Relaxed structures: amorphous Fe56Co16Ni16B12

A learned potential made each cell by melting and quenching, and DFT then relaxed it at 0 K.

A cell of the glass, with its volume free (12 B, 16 Co, 56 Fe and 16 Ni atoms), relaxed in r2SCAN:
100
Lattice="10.2836 0 0 0 10.2836 0 0 0 10.2836" pbc="T T T"
Fe 10.199 6 0.025
Fe 4.379 1.931 0.083
Fe 6.209 8.448 0.306
Fe 2.398 7.403 0.368
Fe 7.836 4.511 0.692
Fe 6.524 0.492 0.772
Fe 0.123 3.853 0.837
Fe 2.279 9.937 0.774
Fe 8.365 7.45 0.85
Fe 8.812 1.399 1.016
Ni 4.923 4.174 1.022
B 2.888 1.552 1.486
Co 6.084 6.358 1.506
B 8.106 9.548 1.51
Co 0.83 1.785 1.631
Ni 4.439 0.161 1.787
B 0.11 7.33 1.764
Fe 4.257 8.189 1.838
Fe 6.418 2.605 1.907
Ni 10.256 9.742 1.852
Fe 2.66 3.61 1.975
Ni 1.298 5.7 2.118
Fe 3.647 5.943 2.063
Co 9.176 5.651 2.405
Fe 8.694 3.075 2.686
B 7.517 6.827 2.735
Fe 1.781 8.149 2.723
Co 6.589 8.675 2.779
Ni 4.218 2.178 2.947
Fe 6.945 4.831 3.034
Fe 7.634 0.723 3.053
Fe 9.017 8.273 3.149
Fe 2.195 0.683 3.347
Fe 0.67 3.55 3.379
Co 9.866 1.109 3.58
Fe 4.678 4.46 3.752
Ni 5.261 6.856 3.783
Fe 5.421 0.188 3.931
Fe 0.216 6.639 4.224
Fe 3.582 8.963 4.21
Fe 6.233 2.509 4.32
Fe 2.76 6.128 4.331
Fe 0.492 9.396 4.469
Co 2.777 3.339 4.565
Ni 9.086 4.572 4.56
Co 7.69 6.811 4.699
Co 7.927 9.584 4.794
B 1.89 7.95 4.892
Co 8.475 2.352 5.135
Co 1.09 1.812 5.269
Fe 6.839 4.596 5.382
Fe 3.846 1.404 5.486
Ni 5.922 8.475 5.521
Fe 1.074 4.642 5.565
Fe 6.551 0.826 5.99
Co 4.812 3.557 5.983
Ni 9.342 8.062 5.957
Fe 9.485 0.5 6.147
Fe 5.202 6.143 6.074
Fe 2.121 9.922 6.142
Fe 3.503 7.741 6.265
Fe 3.139 5.079 6.53
Ni 9.435 5.715 6.524
B 8.332 3.983 6.583
Fe 1.185 7.097 6.681
Fe 10.166 3.142 6.935
Fe 4.532 9.851 6.916
Ni 2.504 2.847 7.067
Fe 7.282 6.708 7.121
Fe 7.721 9.324 7.258
Fe 7.815 2.154 7.514
Ni 0.941 1.156 7.745
Co 5.192 2.043 7.658
Co 6.493 4.314 7.707
Fe 0.101 9.164 7.882
Fe 5.364 7.936 8.127
Fe 1.037 4.951 8.241
B 5.259 5.809 8.231
B 9.182 0.606 8.266
Fe 3.1 6.55 8.327
Fe 3.218 1.001 8.432
Fe 9.264 7.181 8.438
Fe 2.396 8.878 8.45
Fe 8.733 4.634 8.635
Fe 6.168 0.196 8.703
Fe 4.025 3.911 8.726
B 1.096 7.128 8.832
B 7.35 8.142 8.882
Fe 9.647 2.507 9.271
B 7.926 1.165 9.384
Co 7.051 6.274 9.471
B 5.811 4.733 9.631
Fe 6.672 2.777 9.685
Co 1.921 2.523 9.822
Ni 4.242 9.446 9.778
Ni 8.465 9.545 9.756
Ni 0.409 0.435 9.879
Co 4.548 6.382 10.092
Ni 0.333 8.386 10.238
Fe 2.399 4.921 10.257

A cell of the glass, with its volume free (12 B, 16 Co, 56 Fe and 16 Ni atoms), relaxed in r2SCAN:
100
Lattice="10.2768 0 0 0 10.2768 0 0 0 10.2768" pbc="T T T"
Fe 2.937 4.859 0.001
Fe 0.938 3.205 0.236
Ni 3.424 9.012 0.239
Ni 8.77 3.525 0.262
Fe 7.103 5.187 0.436
B 4.957 5.571 0.408
B 1.962 1.475 0.547
Fe 2.248 7.121 0.591
Co 9.328 9.533 0.571
Ni 6.823 1.599 0.915
Co 5.176 7.501 0.945
Ni 5.16 3.618 1.002
Fe 1.318 9.775 1.164
Fe 9.156 1.494 1.634
Co 0.095 7.653 1.601
Fe 7.493 7.84 1.594
Fe 3.389 0.643 1.773
Fe 5.632 9.714 1.849
B 7.761 10.083 1.794
Ni 2.825 3.196 1.881
Fe 1.182 5.384 1.952
Fe 8.865 5.766 1.974
Fe 3.65 5.704 2.203
Fe 7.483 3.462 2.255
Co 1.007 1.561 2.436
Co 10.01 3.686 2.499
Fe 3.408 8.319 2.549
Fe 6.096 5.575 2.55
Co 5.079 1.891 2.702
Ni 9.677 9.884 3.167
B 7.445 6.929 3.442
Fe 7.154 1.103 3.46
Co 1.918 9.822 3.549
Co 1.638 7.075 3.589
Fe 7.557 9.033 3.645
Fe 5.487 7.765 3.695
Fe 4.477 3.896 3.78
Fe 9.511 7.374 3.907
Fe 2.847 1.783 3.981
B 0.787 2.768 4.04
Fe 2.181 4.305 3.966
Fe 4.475 9.986 4.101
Fe 8.119 5.15 4.18
Fe 8.994 2.511 4.339
Co 6.636 3.384 4.352
Fe 0.104 5.08 4.593
Fe 3.627 6.282 4.62
B 0.679 8.821 4.749
B 8.527 0.514 4.984
Co 5.871 5.615 5.005
Fe 0.471 0.824 5.051
Fe 5.069 1.683 5.213
Ni 7.464 7.378 5.425
Fe 2.798 8.587 5.351
Ni 6.657 9.921 5.566
B 9.149 6.301 5.77
Co 9.211 9.096 5.789
Ni 3.242 3.065 5.915
Co 2.708 0.665 6.101
Ni 7.278 1.901 6.062
Fe 0.632 3.158 6.064
Co 2.104 5.141 6.189
Fe 8.417 4.08 6.345
Fe 0.851 7.409 6.336
Fe 4.993 7.729 6.327
Fe 5.54 3.751 6.465
B 4.422 5.618 6.693
B 3.085 6.832 6.729
Fe 4.675 10.121 6.941
Fe 9.322 1.246 7.026
Fe 6.582 5.964 7.207
Ni 0.9 9.838 7.226
Fe 0.021 5.323 7.319
Co 8.796 7.182 7.544
Fe 6.932 8.63 7.455
Co 4.633 2.053 7.845
Fe 1.85 2.226 7.841
Ni 3.396 4.262 7.946
Fe 2.846 8.516 7.886
Fe 6.658 0.696 8.146
Ni 7.284 3.021 8.279
Fe 9.855 3.229 8.418
Co 1.918 6.259 8.413
Fe 9.035 9.39 8.39
B 1.474 4.246 8.666
Ni 8.288 5.145 8.708
Fe 4.254 6.588 8.732
Fe 2.791 0.334 8.957
Fe 5.494 4.507 8.954
Fe 5.053 8.892 8.954
Fe 6.608 7.008 9.346
Fe 0.708 8.203 9.299
Fe 0.474 0.768 9.398
Fe 8.527 1.319 9.489
B 5.752 2.546 9.602
Ni 3.384 2.563 9.851
Fe 0.147 5.471 9.973
Ni 8.839 7.249 9.99
Fe 4.939 0.738 10.105
Fe 7.102 9.455 10.061

A cell of the glass, with its volume free (12 B, 16 Co, 56 Fe and 16 Ni atoms), relaxed in r2SCAN:
100
Lattice="10.2936 0 0 0 10.2936 0 0 0 10.2936" pbc="T T T"
Fe 5.275 2.544 0.047
Fe 9.684 2.055 0.132
Fe 6.895 8.763 0.206
B 9.094 8.568 0.278
Fe 0.632 9.628 0.29
Fe 2.192 7.857 0.517
B 2.891 9.998 0.535
Ni 5.811 5.145 0.94
Fe 1.581 1.487 0.973
Fe 1.149 3.829 1.33
Fe 8.164 6.936 1.296
Fe 8.635 10.264 1.278
Co 3.523 3.622 1.435
Fe 8.907 4.445 1.503
Ni 6.046 0.529 1.628
Fe 7.71 2.136 1.553
Fe 3.535 6.141 1.626
Fe 4.179 8.659 1.723
Fe 0.821 6.095 1.885
Fe 3.873 1.159 1.991
B 0.194 0.229 2.189
Fe 5.858 3.177 2.347
Fe 10.236 8.353 2.325
Fe 5.875 7.139 2.389
Fe 2.128 9.743 2.423
Fe 9.887 2.162 2.507
B 2.172 7.503 2.73
Fe 7.089 9.185 2.781
B 9.26 6.134 2.937
Fe 7.291 5.215 3.067
Fe 1.811 2.35 3.2
Co 4.825 5.055 3.21
Fe 10.248 4.338 3.599
Fe 2.363 5.03 3.605
Co 8.008 2.997 3.77
Fe 8.509 0.538 3.855
Fe 4.033 2.926 3.875
Fe 4.633 9.469 3.903
Fe 5.994 1.317 4.01
Co 8.133 7.476 4.02
Fe 0.67 0.415 4.246
Co 3.845 7.167 4.157
Fe 0.439 6.769 4.314
B 6.179 8.097 4.304
Co 1.867 8.675 4.401
Ni 3.081 0.796 4.752
Fe 5.992 6.216 4.917
Fe 9.866 2.362 5.012
Fe 6.236 3.774 4.952
Fe 8.428 5.451 5.214
Co 9.64 8.93 5.165
Co 7.155 9.529 5.334
Fe 2.127 3.136 5.404
Ni 4.022 4.873 5.453
B 5.203 8.245 5.745
Co 0.385 4.686 5.967
Fe 2.185 6.415 5.986
Fe 5.005 0.122 6.121
B 0.986 8.162 6.114
Co 6.989 1.513 6.218
Fe 4.592 2.617 6.269
Fe 3.15 8.699 6.274
Ni 8.345 3.466 6.384
Co 1.272 10.179 6.48
Ni 9.75 6.999 6.572
Fe 7.236 7.416 6.616
Fe 9.175 0.42 6.702
Ni 0.66 2.367 7.038
Fe 4.574 6.573 7.044
Fe 6.411 5.041 7.081
Ni 2.862 1.465 7.321
Fe 2.918 4.322 7.451
B 10.034 3.887 7.778
Ni 7.046 9.711 7.834
Co 8.674 5.353 7.895
Ni 4.856 8.763 7.893
Fe 6.303 2.932 8.034
Fe 0.871 5.745 8.092
Co 5.131 0.974 8.24
Fe 0.582 8.546 8.209
Fe 8.771 2.283 8.324
Ni 2.786 7.127 8.441
B 4.069 2.795 8.465
B 6.398 7.907 8.645
Fe 8.525 7.721 8.703
Ni 0.883 0.842 8.758
Fe 2.754 9.537 8.751
Co 9.031 10.078 9.105
Fe 1.749 3.138 9.21
Fe 4.498 4.788 9.243
Ni 6.714 6.096 9.234
Fe 7.119 1.037 9.698
Ni 3.273 1.41 9.741
Co 10.071 4.368 9.731
Fe 7.481 3.775 9.938
B 8.564 5.7 9.935
Co 2.231 5.436 10.023
Ni 4.773 7.298 10.008
Fe 10.292 6.921 10.142
Ni 4.836 9.879 10.081

A cell of the glass, with its volume free (12 B, 16 Co, 56 Fe and 16 Ni atoms), relaxed in r2SCAN:
100
Lattice="10.2781 0 0 0 10.2781 0 0 0 10.2781" pbc="T T T"
Co 7.405 3.953 0.232
Fe 1.161 9.67 0.165
Fe 3.143 3.547 0.322
Fe 9.511 8.11 0.267
Fe 5.198 2.393 0.551
B 3.312 7.554 0.668
Fe 5.377 6.049 0.833
Fe 9.733 3.221 0.913
Fe 9.602 0.62 1.07
Fe 1.506 1.715 1.268
Fe 3.453 9.561 1.273
Ni 2.876 5.723 1.42
Fe 5.766 0.032 1.699
Fe 6.913 8.001 1.743
Ni 7.89 5.77 1.786
Fe 7.485 1.946 1.852
Fe 0.183 5.691 2.013
Fe 1.521 7.847 2.103
B 10.204 9.203 2.058
Fe 3.675 1.454 2.248
Fe 6.054 4.242 2.154
Ni 1.54 3.806 2.295
Co 4.277 7.642 2.541
Co 9.103 7.643 2.625
B 5.467 2.375 2.678
B 4.479 5.585 2.76
Fe 8.222 10.009 2.851
Fe 1.605 10.22 2.881
Ni 10.059 1.997 2.993
Ni 3.868 3.68 3.065
Fe 8.439 3.863 3.084
Fe 6.349 6.415 3.563
Fe 2.488 5.858 3.729
Ni 6.236 8.849 3.832
Ni 3.983 9.908 3.774
Fe 6.119 0.96 3.98
Fe 2.015 2.085 3.959
Fe 0.306 6.882 4.247
Fe 10.086 9.376 4.236
Ni 8.474 5.855 4.344
Fe 2.348 8.241 4.299
Fe 6.303 3.475 4.399
Fe 0.375 4.246 4.394
B 8.126 8.106 4.357
Co 8.26 1.887 4.479
Ni 4.663 5.206 4.758
Fe 4.61 7.646 5.118
Fe 4.136 1.96 5.192
Ni 2.011 0.092 5.447
Fe 0.141 1.886 5.425
Fe 2.618 4.107 5.458
Fe 7.87 10.077 5.46
B 0.849 8.392 5.797
Co 5.305 9.947 5.8
B 9.822 5.548 5.865
Fe 8.378 3.884 5.998
Co 6.667 5.681 6.041
Co 9.236 7.551 6.087
Fe 1.43 6.301 6.241
Fe 6.82 8.049 6.236
Fe 6.354 1.878 6.307
Fe 9.966 9.995 6.613
Fe 2.779 8.439 6.688
Co 2.221 2.173 6.752
Fe 5.183 4.035 6.846
Fe 3.812 6.141 6.878
Fe 0.523 3.945 6.998
Co 8.601 1.761 7.105
Co 3.845 0.395 7.321
B 0.257 1.68 7.55
B 7.696 6.758 7.656
Fe 4.884 8.532 7.7
Fe 7 0.045 7.926
Ni 1.641 0.184 8.011
Co 2.749 4.356 7.994
Fe 9.725 6.056 8.047
Fe 0.715 8.194 8.072
Fe 7.337 4.758 8.229
B 1.806 6.241 8.233
Co 8.633 8.46 8.185
Fe 4.082 2.431 8.339
Co 5.702 6.438 8.279
B 6.716 8.227 8.54
Co 6.496 2.479 8.618
Fe 9.287 3.533 8.721
Ni 9.717 0.108 8.939
Fe 1.234 2.39 9.187
Fe 3.042 8.858 9.163
Ni 5.088 4.379 9.38
Ni 3.541 6.3 9.373
Ni 5.127 0.188 9.453
Co 8.407 1.725 9.76
Fe 1.223 4.711 9.787
Co 3.024 1.082 9.934
Fe 7.506 6.827 9.872
Fe 1.329 7.053 10.103
Ni 9.328 5.444 10.243
Fe 5.263 8.219 10.21
B 6.643 1.138 10.258
Fe 7.518 9.541 10.261
